Relaxed structures from a DFT study of these cases:
- the reaction O-H* + Hf(NMe2)4 → O-Hf(NMe2)3* + HNMe2 (Hf(NMe2)4 = tetrakis(dimethylamido)hafnium) at a full inhibitor layer of bis(dimethylamino)dimethylsilane (bound by SiMe2(NMe2)2 + H* → SiC4H12N* + C2H7N; 2.0 per nm²), less one molecule per cell, on amorphous TiO2 with 4.1 OH per nm²
- the reaction O-[C4H12NSi]* + Hf(NMe2)4 → O-Hf(NMe2)3* + [C4H12NSi]NMe2* (Hf(NMe2)4 = tetrakis(dimethylamido)hafnium) at a full inhibitor layer of bis(dimethylamino)dimethylsilane (bound by SiMe2(NMe2)2 + H* → SiC4H12N* + C2H7N; 2.0 per nm²), less one molecule per cell, on amorphous TiO2 with 4.1 OH per nm²
- the reaction O-[C4H12NSi]* + Hf(NMe2)4 → O-Hf(NMe2)3* + [C4H12NSi]NMe2* (Hf(NMe2)4 = tetrakis(dimethylamido)hafnium) at a full inhibitor layer of bis(dimethylamino)dimethylsilane (bound by SiMe2(NMe2)2 + H* → SiC4H12N* + C2H7N; 2.0 per nm²) on amorphous TiO2 with 4.1 OH per nm²
- the reaction O-H* + Hf(NMe2)4 → O-Hf(NMe2)3* + HNMe2 (Hf(NMe2)4 = tetrakis(dimethylamido)hafnium) at a full inhibitor layer of bis(dimethylamino)dimethylsilane (bound by SiMe2(NMe2)2 + H* → SiC4H12N* + C2H7N; 2.0 per nm²) on amorphous TiO2 with 4.1 OH per nm²
- tetrakis(dimethylamido)hafnium adsorbed on a full inhibitor layer of bis(dimethylamino)dimethylsilane (bound by SiMe2(NMe2)2 + H* → SiC4H12N* + C2H7N; 2.0 per nm²) on amorphous TiO2 with 4.1 OH per nm²
- tetrakis(dimethylamido)hafnium adsorbed on a full inhibitor layer of bis(dimethylamino)dimethylsilane (bound by SiMe2(NMe2)2 + H* → SiC4H12N* + C2H7N; 2.0 per nm²), less one molecule per cell, on amorphous TiO2 with 4.1 OH per nm²

They can include metastable forms and reference structures, such as a clean host or a free molecule. Learned potentials proposed many of the starting structures, and made any amorphous part.

A slab (C20H63HfN7O75Si3Ti36), relaxed in r2SCAN+rVV10 with the first 47 atoms held:
205
Lattice="13 0 0 -6.5 11.2583 0 0 0 32.5" pbc="T T F"
O 7.145 3.862 6
O -3.152 5.491 6.403
O 4.19 3.112 6.476
O 3.922 0.177 6.751
Ti 8.773 4.061 6.781
O -2.293 8.465 6.923
O 9.6 2.466 7.042
Ti 5.65 3.967 7.07
Ti -2.344 6.75 7.476
Ti 3.905 1.723 7.724
O 5.365 5.664 7.66
Ti -2.189 10.043 7.885
O -0.652 6.258 7.987
Ti 9.406 1.253 8.396
O 8.118 4.448 8.43
O 4.618 8.38 8.356
O 4.009 11.092 8.418
O 5.609 2.754 8.466
O 7.615 0.843 8.588
O 2.293 1.978 8.579
O -0.467 9.516 8.633
O -3.709 9.711 8.83
Ti 5.281 6.845 9.042
O 4.681 0.531 9.054
O -3.212 6.684 9.059
O 7.301 7.459 9.077
O 1.489 4.777 9.332
O 6.505 10.214 9.358
Ti 4.756 9.804 9.48
Ti 6.247 1.338 9.596
Ti 8.244 5.801 9.605
Ti 0.101 5.889 9.558
Ti -5.105 9.102 9.731
O 9.809 2.031 9.945
O 3.756 6.204 9.909
Ti 1.299 1.832 10.098
Ti 0.307 9.35 10.187
O 2.165 9.78 10.227
O -0.526 1.768 10.281
O 6.402 5.481 10.282
O 0.693 7.411 10.531
Ti 2.87 4.807 10.566
O -1.097 5.112 10.661
O 4.293 3.589 10.766
O 5.373 8.192 10.752
O -0.17 11.157 10.923
O 1.778 0.325 10.963
O 6.779 2.583 11.058
Ti 10.99 1.416 11.195
O 8.902 5.034 11.153
O 1.801 3.087 11.337
O -1.36 8.976 11.323
O 4.394 10.721 11.263
Ti 5.801 4.268 11.448
O -4.428 8.723 11.42
Ti -2.451 4.936 11.83
Ti 2.675 10.129 11.952
O 8.769 0.707 12.142
O 1.953 5.512 12.107
O 10.698 3.045 12.152
Ti 1.504 7.301 12.312
Ti -2.874 8.559 12.285
O 4.678 5.599 12.384
Ti 5.072 7.513 12.367
O 3.127 8.118 12.369
O 0.95 9.335 12.429
O -2.44 6.759 12.498
Ti 7.435 1.818 12.647
Ti 2.172 0.091 12.727
Ti -0.737 10.367 12.689
O -2.704 10.539 12.774
O 6.808 6.982 12.958
O 11.943 1.191 13.088
Ti 1.872 3.416 13.209
O 6.328 3.893 13.306
O 6.23 0.755 13.453
O 5.462 8.961 13.513
O 2.181 1.661 13.558
O -5.585 10.34 13.559
O -2.176 4.758 13.782
Ti -1.449 2.993 13.877
H 0.208 5.945 13.95
O 0.484 6.874 13.878
O 0.274 3.655 13.997
O -3.764 8.196 14.005
Ti 7.329 8.359 13.967
O 3.536 10.537 13.997
Ti 5.478 10.829 13.964
O 8.373 2.583 14.091
O -1.001 9.256 14.142
Ti 4.769 4.959 14.216
O 3.226 4.044 14.252
Ti -2.951 6.439 14.385
O 4.391 6.672 14.734
H 7.082 0.331 14.962
Ti 7.473 4.142 15.004
O 8.508 5.597 14.961
O 1.521 8.811 15.322
O 10.769 2.428 15.376
Ti -0.271 8.193 15.437
O 7.861 0.31 15.548
O -1.746 6.943 15.528
H 3.714 1.109 15.615
Ti 2.742 10.051 15.583
O 5.945 11.201 15.645
O 5.878 4.622 15.675
O 6.836 8.056 15.673
Ti 9.039 1.862 15.752
H -2.961 9.966 15.798
Ti 5.118 7.617 16.145
H 2.102 5.706 16.216
H 2.473 2.152 16.297
O 4.077 9.067 16.372
C 3.03 1.232 16.463
O 8.156 3.184 16.505
H -0.164 4.842 16.497
N 2.146 0.083 16.582
H 0.283 2.658 16.737
H -4.267 9.239 16.736
C -3.601 10.1 16.676
O 9.8 0.354 16.826
H 10.764 0.345 16.905
Si 0.486 0.198 16.952
H 2.552 7.23 16.993
O -0.592 9.027 17.037
C 1.95 6.333 17.101
N 0.533 6.69 17.222
H 3.642 1.35 17.367
C -0.259 5.464 17.391
C 0.12 1.927 17.53
H -1.313 5.69 17.527
H -2.944 10.099 17.556
H 7.966 5.395 17.705
O 5.142 6.778 17.715
H 8.868 6.912 17.753
H 6.017 1.724 17.916
H -0.916 2.039 17.861
H 2.303 5.778 17.98
H 6.882 9.203 18.017
H -0.448 11.213 17.975
H 0.101 4.883 18.249
Si 0.079 8.099 18.22
C 6.504 10.203 18.241
H 7.53 0.875 18.276
H 6.18 3.962 18.272
H 2.379 9.116 18.308
H 5.419 10.122 18.345
C 6.451 0.863 18.446
H 0.771 2.184 18.371
C 8.416 6.126 18.376
H 9.772 2.308 18.64
H 4.538 4.12 18.87
H 9.227 5.619 18.921
H -2.099 7.268 19.042
C 1.557 8.909 18.998
C 5.579 4.384 19.081
Si 5.781 6.227 19.144
H 6.918 10.504 19.208
N 7.431 6.668 19.289
H 1.244 9.857 19.446
H 8.497 3.179 19.491
C -1.199 7.684 19.495
C 9.457 2.662 19.633
H 4.181 1.637 19.731
H -4.497 8.439 19.705
H -2.172 11.129 19.713
H 10.863 0.368 19.768
H 1.961 8.283 19.799
N 6.17 0.899 19.868
H 10.189 3.417 19.963
H 5.879 3.903 20.017
H -1.491 8.599 20.018
C 4.753 0.791 20.144
H -0.828 6.978 20.243
C 7.995 7.613 20.224
H 4.779 8.104 20.421
H 3.769 6.66 20.464
C 4.801 7.016 20.517
N 9.335 1.571 20.577
C 10.559 0.823 20.721
H 8.741 7.13 20.873
H 7.222 8.044 20.86
H 11.391 1.461 21.057
H 4.566 0.758 21.224
Hf 7.474 1.4 21.348
H 10.429 0.021 21.451
H 5.186 6.764 21.508
H -0.096 9.726 21.566
H 7.298 5.192 21.766
H 8.759 4.204 21.914
N 6.975 3.159 22.279
H 5.081 4.12 22.35
C 7.764 4.37 22.334
C 0.316 9.844 22.569
H 1.06 9.047 22.723
N 0.899 11.158 22.725
H 5.092 2.424 22.862
C 5.672 3.352 22.877
H -0.495 9.67 23.294
H 7.895 4.722 23.369
H 5.748 3.669 23.929
C 7.906 0.103 24.068
H 8.326 1.107 24.176
H 2.195 10.638 24.318
H 0.613 11.252 24.824

A slab (C20H63HfN7O75Si3Ti36), relaxed in r2SCAN+rVV10 with the first 47 atoms held:
205
Lattice="13 0 0 -6.5 11.2583 0 0 0 32.5" pbc="T T F"
O 7.145 3.862 6
O -3.152 5.491 6.403
O 4.19 3.112 6.476
O 3.922 0.177 6.751
Ti 8.773 4.061 6.781
O -2.293 8.465 6.923
O 9.6 2.466 7.042
Ti 5.65 3.967 7.07
Ti -2.344 6.75 7.476
Ti 3.905 1.723 7.724
O 5.365 5.664 7.66
Ti -2.189 10.043 7.885
O -0.652 6.258 7.987
Ti 9.406 1.253 8.396
O 8.118 4.448 8.43
O 4.618 8.38 8.356
O 4.009 11.092 8.418
O 5.609 2.754 8.466
O 7.615 0.843 8.588
O 2.293 1.978 8.579
O -0.467 9.516 8.633
O -3.709 9.711 8.83
Ti 5.281 6.845 9.042
O 4.681 0.531 9.054
O -3.212 6.684 9.059
O 7.301 7.459 9.077
O 1.489 4.777 9.332
O 6.505 10.214 9.358
Ti 4.756 9.804 9.48
Ti 6.247 1.338 9.596
Ti 8.244 5.801 9.605
Ti 0.101 5.889 9.558
Ti -5.105 9.102 9.731
O 9.809 2.031 9.945
O 3.756 6.204 9.909
Ti 1.299 1.832 10.098
Ti 0.307 9.35 10.187
O 2.165 9.78 10.227
O -0.526 1.768 10.281
O 6.402 5.481 10.282
O 0.693 7.411 10.531
Ti 2.87 4.807 10.566
O -1.097 5.112 10.661
O 4.293 3.589 10.766
O 5.373 8.192 10.752
O -0.17 11.157 10.923
O 1.778 0.325 10.963
O 6.779 2.58 11.06
Ti 10.989 1.418 11.196
O 8.897 5.028 11.152
O 1.805 3.086 11.335
O -1.365 8.976 11.312
O 4.394 10.721 11.267
Ti 5.803 4.265 11.447
O -4.409 8.735 11.416
Ti -2.457 4.94 11.828
Ti 2.674 10.132 11.952
O 8.768 0.713 12.141
O 10.706 3.048 12.144
O 1.957 5.512 12.108
Ti 1.504 7.302 12.311
Ti -2.865 8.571 12.303
O 4.688 5.6 12.388
Ti 5.078 7.516 12.368
O 3.126 8.119 12.37
O 0.948 9.337 12.431
O -2.458 6.763 12.5
Ti 2.161 0.092 12.725
Ti 7.438 1.825 12.653
Ti -0.739 10.374 12.675
O -2.703 10.57 12.75
O 6.809 7.001 12.977
O 11.932 1.193 13.101
Ti 1.861 3.421 13.203
O 6.333 3.886 13.307
O 6.24 0.748 13.459
O 5.447 8.964 13.522
O 2.134 1.662 13.571
O -5.595 10.341 13.564
O -2.225 4.749 13.781
Ti -1.455 3.001 13.876
O 0.484 6.872 13.877
O 0.257 3.696 13.964
H 0.226 5.938 13.954
O -3.784 8.209 14.025
Ti 7.309 8.367 14.016
O 3.517 10.537 13.997
Ti 5.462 10.822 13.968
O 8.387 2.59 14.091
O -1.061 9.211 14.087
O 3.227 4.025 14.245
Ti 4.763 4.95 14.214
Ti -2.984 6.438 14.381
O 4.353 6.652 14.741
H 7.076 0.353 14.972
Ti 7.472 4.141 15.017
O 8.478 5.612 14.983
O 1.46 8.844 15.331
O 10.793 2.427 15.389
Ti -0.317 8.193 15.413
H -2.832 10.649 15.399
O -1.765 6.915 15.516
O 7.853 0.329 15.562
Ti 2.714 10.056 15.581
Ti 9.057 1.865 15.749
O 5.869 4.613 15.677
O 6.767 8.028 15.7
O 5.927 11.13 15.664
H 2.906 0.956 15.751
H 1.082 2.347 16.245
Ti 5.053 7.591 16.167
C -3.31 11.254 16.179
H 2.148 5.837 16.264
O 4.024 9.051 16.379
O 8.176 3.182 16.506
H -0.052 4.804 16.455
H -3.521 8.674 16.676
N -4.462 10.558 16.734
O 9.808 0.351 16.811
H 10.773 0.321 16.868
Si 0.514 0.033 16.951
H 3.948 0.171 16.955
O -0.715 9.022 17.002
H 2.469 7.361 17.106
C 0.695 1.873 17.15
C 1.91 6.432 17.152
N 0.47 6.703 17.204
C -0.243 5.424 17.335
H -0.278 2.326 17.359
H -1.316 5.576 17.414
C -4.067 9.315 17.376
H -4.933 8.761 17.729
O 5.047 6.78 17.754
H 6.037 1.729 17.852
H 5.288 3.872 17.936
H 1.375 2.112 17.972
H 2.24 5.871 18.036
H 8.404 6.201 18.001
H -0.169 11.249 18.004
H 7.546 4.662 18.162
H 0.111 4.874 18.217
Si -0.095 8.076 18.199
H -3.395 9.515 18.222
H 6.018 9.441 18.31
H 7.622 1.146 18.364
H 2.084 9.287 18.371
C 6.183 10.513 18.429
C 6.548 0.967 18.46
H 5.21 10.961 18.647
C 7.989 5.481 18.725
H 3.764 4.159 18.759
C 4.85 4.227 18.871
H -2.303 7.179 18.881
H 10.187 2.318 19.055
C 1.313 8.925 19.057
Si 5.352 5.987 19.18
H 8.823 5.065 19.303
H 6.816 10.657 19.309
H 4.111 1.407 19.393
C -1.413 7.55 19.394
H 9.571 0.729 19.527
N 7.009 6.087 19.609
H 0.934 9.785 19.618
H 5.155 3.551 19.672
H -2.004 10.962 19.667
H 1.804 8.258 19.771
N 6.142 1.024 19.85
C 10.025 1.649 19.918
H 8.044 7.922 19.904
C 4.735 0.729 19.997
H -1.714 8.402 20.009
H -1.054 6.766 20.067
H 11.016 1.378 20.316
H 3.278 6.584 20.354
C 4.335 6.819 20.503
C 7.58 7.1 20.47
H 4.437 7.906 20.46
H 10.09 4.17 20.784
N 9.191 2.258 20.93
H 4.42 0.829 21.04
H 8.364 6.661 21.102
H 6.821 7.527 21.126
Hf 7.443 1.329 21.407
C 9.822 3.409 21.533
H 6.594 3.999 21.509
H 4.607 6.489 21.508
H 0.492 8.86 21.864
H 2.914 9.336 21.98
H 10.752 3.133 22.054
H -0.652 10.187 22.103
N 1.369 10.762 22.204
H 9.156 3.877 22.262
H 5.07 3.904 22.403
C 0.318 9.792 22.423
H 3.446 10.978 22.391
C 6.156 3.734 22.48
C 2.666 10.234 22.567
N 6.473 2.367 22.849
H 6.552 4.454 23.212
H 0.23 9.521 23.486
H 2.708 9.945 23.628
C 5.944 2.003 24.142
H 4.846 2.082 24.172
H 6.217 0.975 24.386
H 6.335 2.654 24.937

A slab (C20H63HfN7O75Si3Ti36), relaxed in r2SCAN+rVV10 with the first 47 atoms held:
205
Lattice="13 0 0 -6.5 11.2583 0 0 0 32.5" pbc="T T F"
O 7.145 3.862 6
O -3.152 5.491 6.403
O 4.19 3.112 6.476
O 3.922 0.177 6.751
Ti 8.773 4.061 6.781
O -2.293 8.465 6.923
O 9.6 2.466 7.042
Ti 5.65 3.967 7.07
Ti -2.344 6.75 7.476
Ti 3.905 1.723 7.724
O 5.365 5.664 7.66
Ti -2.189 10.043 7.885
O -0.652 6.258 7.987
Ti 9.406 1.253 8.396
O 8.118 4.448 8.43
O 4.618 8.38 8.356
O 4.009 11.092 8.418
O 5.609 2.754 8.466
O 7.615 0.843 8.588
O 2.293 1.978 8.579
O -0.467 9.516 8.633
O -3.709 9.711 8.83
Ti 5.281 6.845 9.042
O 4.681 0.531 9.054
O -3.212 6.684 9.059
O 7.301 7.459 9.077
O 1.489 4.777 9.332
O 6.505 10.214 9.358
Ti 4.756 9.804 9.48
Ti 6.247 1.338 9.596
Ti 8.244 5.801 9.605
Ti 0.101 5.889 9.558
Ti -5.105 9.102 9.731
O 9.809 2.031 9.945
O 3.756 6.204 9.909
Ti 1.299 1.832 10.098
Ti 0.307 9.35 10.187
O 2.165 9.78 10.227
O -0.526 1.768 10.281
O 6.402 5.481 10.282
O 0.693 7.411 10.531
Ti 2.87 4.807 10.566
O -1.097 5.112 10.661
O 4.293 3.589 10.766
O 5.373 8.192 10.752
O -0.17 11.157 10.923
O 1.778 0.325 10.963
O 6.776 2.578 11.066
Ti 10.988 1.419 11.196
O 8.895 5.026 11.152
O 1.805 3.087 11.333
O -1.366 8.974 11.309
O 4.392 10.72 11.267
Ti 5.803 4.266 11.449
O -4.409 8.738 11.418
Ti -2.458 4.94 11.828
Ti 2.671 10.134 11.952
O 8.766 0.716 12.144
O 10.7 3.047 12.145
O 1.956 5.51 12.107
Ti 1.504 7.301 12.31
Ti -2.863 8.569 12.303
O 4.686 5.597 12.388
Ti 5.076 7.514 12.366
O 3.125 8.119 12.37
O 0.947 9.335 12.429
O -2.46 6.76 12.502
Ti 2.162 0.091 12.724
Ti 7.436 1.826 12.662
Ti -0.74 10.373 12.673
O -2.7 10.572 12.743
O 6.811 7.002 12.966
O 11.926 1.194 13.101
Ti 1.854 3.424 13.2
O 6.332 3.887 13.312
O 6.241 0.744 13.464
O 5.443 8.964 13.518
O 2.128 1.664 13.564
O -5.598 10.343 13.561
O -2.236 4.745 13.782
Ti -1.464 2.998 13.879
H 0.227 5.93 13.95
O 0.485 6.864 13.875
O 0.247 3.697 13.959
O -3.783 8.207 14.023
Ti 7.31 8.37 14.002
O 3.511 10.538 14.002
Ti 5.455 10.822 13.969
O 8.373 2.583 14.114
O -1.061 9.203 14.08
O 3.22 4.024 14.242
Ti 4.762 4.942 14.215
Ti -2.989 6.433 14.383
O 4.357 6.646 14.742
H 7.073 0.349 14.986
Ti 7.466 4.137 15.035
O 8.473 5.608 14.995
O 1.465 8.837 15.326
H -2.884 10.525 15.321
O 10.781 2.428 15.395
Ti -0.314 8.183 15.404
O -1.764 6.907 15.513
O 7.847 0.325 15.581
Ti 2.711 10.055 15.588
H 2.955 0.876 15.684
O 5.859 4.599 15.684
O 6.772 8.033 15.685
O 5.924 11.145 15.66
Ti 9.048 1.864 15.773
H 1.218 2.337 16.134
C -3.3 11.162 16.11
Ti 5.063 7.595 16.157
H 2.115 5.757 16.257
O 4.03 9.053 16.379
O 8.168 3.184 16.534
H -0.111 4.811 16.49
H -3.653 8.596 16.644
N -4.467 10.539 16.713
O 9.804 0.347 16.826
H 3.993 0.044 16.855
Si 0.54 0.075 16.92
H 10.77 0.308 16.89
C 0.788 1.912 17.044
H 2.497 7.297 17.039
O -0.698 9.014 16.994
C 1.919 6.384 17.132
H -0.173 2.406 17.211
N 0.488 6.697 17.211
C -0.261 5.442 17.37
C -4.128 9.281 17.355
H -1.326 5.628 17.474
O 5.09 6.787 17.744
H -5.013 8.789 17.751
H 5.789 1.676 17.882
H 1.455 2.156 17.875
H -0.472 11.181 17.91
H 2.261 5.842 18.023
H 5.835 3.934 18.106
H 8.809 6.463 18.101
H 0.098 4.888 18.247
H 7.897 4.956 18.204
Si -0.033 8.097 18.19
H -3.409 9.444 18.169
H 2.244 9.152 18.314
H 5.836 9.64 18.329
C 6.25 0.853 18.449
H 7.333 0.996 18.415
C 6.195 10.665 18.441
H 11.835 0.02 18.721
H 4.246 4.093 18.825
C 8.288 5.786 18.793
C 5.308 4.299 18.99
H -2.211 7.219 18.969
C 1.409 8.948 18.99
H 9.62 1.624 19.064
Si 5.581 6.123 19.184
H -6.106 10.689 19.283
H 3.809 1.477 19.391
C -1.324 7.644 19.44
H 1.075 9.905 19.402
H -2.477 10.98 19.364
H 9.035 5.378 19.49
N 7.229 6.458 19.518
N 5.778 0.812 19.819
H 8.492 2.756 19.818
H 1.805 8.35 19.816
C 4.343 0.643 19.876
H 5.643 3.72 19.854
H -4.71 8.249 19.914
C 9.303 2.043 20.031
H -1.635 8.548 19.972
H -0.951 6.934 20.183
H 3.658 10.744 20.274
H 10.143 2.627 20.439
H 3.489 6.543 20.387
C 7.719 7.466 20.431
H 4.501 7.985 20.424
C 4.518 6.895 20.506
H 3.995 0.577 20.913
N 8.863 1.009 20.948
H 6.896 7.946 20.96
C 9.876 0.012 21.198
H 8.389 7.02 21.18
Hf 6.92 1.187 21.478
H 4.845 6.631 21.514
H -0.037 9.532 21.471
H 10.792 0.457 21.614
H 7.124 4.992 21.776
H 3.01 10.528 21.91
H 4.764 4.16 22.001
H 8.445 3.89 22.204
N 6.538 3.022 22.284
C 7.414 4.162 22.44
H 4.514 2.475 22.481
C -0.277 9.686 22.526
C 5.167 3.345 22.621
H -1.31 9.337 22.685
N -0.115 11.078 22.889
H 0.382 9.03 23.115
H 7.399 4.543 23.472
H 5.072 3.655 23.673
C 6.038 0.056 24.274
H 6.154 1.112 24.523
H -1.503 11.025 24.487
H 0.178 10.735 24.956

A slab (C12H39N3O75Si3Ti36), relaxed in r2SCAN+rVV10 with the first 47 atoms held:
168
Lattice="13 0 0 -6.5 11.2583 0 0 0 30" pbc="T T F"
O 7.145 3.862 6
O -3.152 5.491 6.403
O 4.19 3.112 6.476
O 3.922 0.177 6.751
Ti 8.773 4.061 6.781
O -2.293 8.465 6.923
O 9.6 2.466 7.042
Ti 5.65 3.967 7.07
Ti -2.344 6.75 7.475
Ti 3.905 1.723 7.724
O 5.365 5.664 7.66
Ti -2.189 10.043 7.885
O -0.652 6.258 7.987
Ti 9.406 1.253 8.396
O 8.118 4.448 8.43
O 4.618 8.38 8.356
O 4.009 11.092 8.418
O 5.609 2.754 8.466
O 7.615 0.843 8.588
O 2.293 1.978 8.579
O -0.467 9.516 8.633
O -3.709 9.711 8.83
Ti 5.281 6.845 9.042
O 4.681 0.531 9.054
O -3.212 6.684 9.059
O 7.301 7.459 9.077
O 1.489 4.777 9.332
O 6.505 10.214 9.357
Ti 4.756 9.804 9.48
Ti 6.247 1.338 9.596
Ti 8.244 5.801 9.605
Ti 0.101 5.889 9.558
Ti -5.105 9.102 9.731
O 9.809 2.031 9.945
O 3.756 6.204 9.909
Ti 1.299 1.832 10.098
Ti 0.307 9.35 10.187
O 2.165 9.78 10.227
O -0.526 1.768 10.281
O 6.402 5.481 10.282
O 0.693 7.411 10.531
Ti 2.87 4.807 10.566
O -1.097 5.112 10.661
O 4.293 3.589 10.766
O 5.373 8.192 10.752
O -0.17 11.157 10.923
O 1.778 0.325 10.963
O 6.78 2.579 11.065
Ti 10.989 1.42 11.197
O 8.897 5.029 11.153
O 1.805 3.086 11.333
O -1.365 8.976 11.312
O 4.393 10.724 11.268
Ti 5.804 4.265 11.447
O -4.41 8.734 11.417
Ti -2.457 4.942 11.829
Ti 2.674 10.129 11.952
O 8.77 0.71 12.146
O 10.699 3.05 12.147
O 1.955 5.509 12.11
Ti 1.504 7.303 12.31
Ti -2.866 8.572 12.302
O 4.687 5.6 12.38
Ti 5.08 7.515 12.37
O 3.127 8.122 12.368
O 0.947 9.336 12.429
O -2.461 6.764 12.501
Ti 2.164 0.099 12.725
Ti 7.44 1.821 12.657
Ti -0.74 10.376 12.673
O -2.7 10.57 12.747
O 6.81 7.002 12.974
O 11.93 1.197 13.103
Ti 1.858 3.431 13.199
O 6.328 3.891 13.311
O 6.24 0.747 13.46
O 5.452 8.971 13.516
O 2.139 1.67 13.566
O -5.59 10.349 13.568
O -2.22 4.753 13.784
Ti -1.463 3.002 13.88
H 0.215 5.939 13.945
O 0.481 6.871 13.873
O 0.252 3.693 13.962
O -3.782 8.211 14.023
Ti 7.311 8.374 14.008
O 3.521 10.538 14.008
Ti 5.463 10.828 13.968
O 8.374 2.585 14.105
O -1.053 9.219 14.091
O 3.223 4.034 14.244
Ti 4.763 4.951 14.208
Ti -2.983 6.44 14.385
O 4.361 6.665 14.717
H 7.074 0.34 14.988
Ti 7.464 4.141 15.024
O 8.485 5.604 14.99
O 1.476 8.835 15.319
O 10.775 2.432 15.392
Ti -0.305 8.197 15.411
H -2.824 10.646 15.389
O -1.766 6.93 15.518
O 7.851 0.318 15.579
Ti 2.724 10.051 15.592
H 2.949 0.968 15.744
O 5.863 4.628 15.675
O 6.774 8.036 15.693
O 5.929 11.144 15.662
Ti 9.043 1.861 15.767
C 3.212 0.002 16.171
H 1.156 2.367 16.174
H 2.117 5.79 16.208
Ti 5.064 7.581 16.153
H -0.094 4.806 16.442
O 4.031 9.039 16.392
O 8.147 3.176 16.521
H -3.558 8.684 16.681
N -4.454 10.591 16.727
O 9.806 0.352 16.823
Si 0.529 0.084 16.931
H 3.976 0.159 16.945
H 10.771 0.324 16.889
H 2.491 7.303 17.045
O -0.671 9.028 17.007
C 0.731 1.926 17.077
C 1.915 6.386 17.104
H -0.243 2.395 17.239
N 0.483 6.688 17.191
C -0.255 5.424 17.329
H -1.323 5.598 17.43
C -4.088 9.344 17.377
O 5.078 6.722 17.716
H -4.968 8.814 17.733
H 1.385 2.181 17.915
H 2.257 5.814 17.977
H 5.913 3.716 18.147
H 8.639 6.46 18.07
H 0.105 4.862 18.201
H 7.877 4.869 18.17
Si -0.048 8.07 18.19
H -3.411 9.532 18.223
H 5.92 9.574 18.317
H 2.226 9.109 18.389
C 6.192 10.624 18.438
H 4.208 3.977 18.47
H 5.277 11.163 18.696
C 8.216 5.718 18.764
C 5.213 4.144 18.866
H -2.263 7.226 18.891
C 1.38 8.893 19.045
Si 5.499 5.962 19.128
H -6.132 10.7 19.294
H 9.028 5.365 19.414
C -1.363 7.574 19.399
H 1.039 9.842 19.468
N 7.132 6.264 19.558
H 5.307 3.597 19.808
H 8.03 8.157 19.907
H 1.756 8.278 19.866
H -1.641 8.434 20.013
H -1.019 6.783 20.071
H 3.354 6.332 20.25
C 7.569 7.318 20.448
C 4.38 6.651 20.451
H 4.384 7.743 20.461
H 6.733 7.711 21.027
H 8.319 6.937 21.154
H 4.65 6.294 21.447
